Relaxed point defects in ScTaN2 (P63/mmc)

Each is one defect in a periodic cell, named by the atoms that it adds and removes. Nearby atoms may have rearranged, and its site needn't be the most stable one. Unless it was free, the lattice is the bulk crystal's, which may come from another functional.

One N vacancy (N47Sc24Ta24), relaxed in r2SCAN:
95
Lattice="0 0 10.5906 9.1735 5.2963 0 -9.1735 5.2963 0" pbc="T T T"
Sc -6.125 5.301 0.005
Sc -3.06 5.301 0.005
Sc 0 5.286 0.005
Sc 3.06 5.301 0.005
Sc 6.125 5.301 0.005
Sc -4.581 7.944 0.005
Sc -1.532 7.94 0.005
Sc 1.532 7.94 0.005
Sc 4.581 7.944 0.005
N -7.636 4.412 1.315
N -4.583 4.412 1.317
N -1.526 4.422 1.315
N 1.526 4.422 1.315
N 4.583 4.412 1.317
N 7.636 4.412 1.315
N -6.11 7.055 1.315
N -3.058 7.062 1.321
N 0 7.066 1.317
N 3.058 7.062 1.321
N 6.11 7.055 1.315
Ta -6.112 3.528 2.649
Ta -3.044 3.523 2.641
Ta 3.044 3.523 2.641
Ta 6.112 3.528 2.649
Ta -4.582 6.177 2.649
Ta -1.53 6.184 2.649
Ta 1.53 6.184 2.649
Ta 4.582 6.177 2.649
Ta 0 8.843 2.641
Ta 0 3.555 2.651
Ta -7.623 6.167 2.651
Ta 7.623 6.167 2.651
N 0 1.765 3.946
N -7.643 4.413 3.983
N -4.581 4.41 3.98
N -1.529 4.416 3.983
N 1.529 4.416 3.983
N 4.581 4.41 3.98
N 7.643 4.413 3.983
N -6.114 7.06 3.983
N -3.058 7.062 3.986
N 0 7.069 3.98
N 3.058 7.062 3.986
N 6.114 7.06 3.983
Sc 0 0.008 5.28
Sc -4.585 2.648 5.299
Sc -1.522 2.644 5.28
Sc 1.522 2.644 5.28
Sc 4.585 2.648 5.299
Sc -6.114 5.296 5.297
Sc -3.056 5.295 5.299
Sc 0 5.298 5.297
Sc 3.056 5.295 5.299
Sc 6.114 5.296 5.297
Sc -1.528 7.947 5.299
Sc 1.528 7.947 5.299
N -1.526 0.884 6.612
N 1.526 0.884 6.612
N -6.114 3.532 6.613
N -3.055 3.529 6.611
N 0 3.528 6.612
N 3.055 3.529 6.611
N 6.114 3.532 6.613
N -4.587 6.177 6.613
N -1.527 6.18 6.613
N 1.527 6.18 6.613
N 4.587 6.177 6.613
N 0 8.831 6.611
Ta -3.057 1.765 7.945
Ta 0 1.765 7.949
Ta 3.057 1.765 7.945
Ta -7.645 4.415 7.945
Ta -4.589 4.415 7.946
Ta -1.528 4.413 7.945
Ta 1.528 4.413 7.945
Ta 4.589 4.415 7.946
Ta 7.645 4.415 7.945
Ta -3.058 7.062 7.943
Ta 0 7.06 7.946
Ta 3.058 7.062 7.943
N -1.528 0.883 9.281
N 1.528 0.883 9.281
N -6.115 3.53 9.276
N -3.057 3.531 9.278
N 0 3.53 9.281
N 3.057 3.531 9.278
N 6.115 3.53 9.276
N -4.586 6.178 9.276
N -1.529 6.18 9.276
N 1.529 6.18 9.276
N 4.586 6.178 9.276
N 0 8.828 9.278
Sc -1.569 2.671 10.563
Sc 1.569 2.671 10.563
Sc 0 10.547 10.563
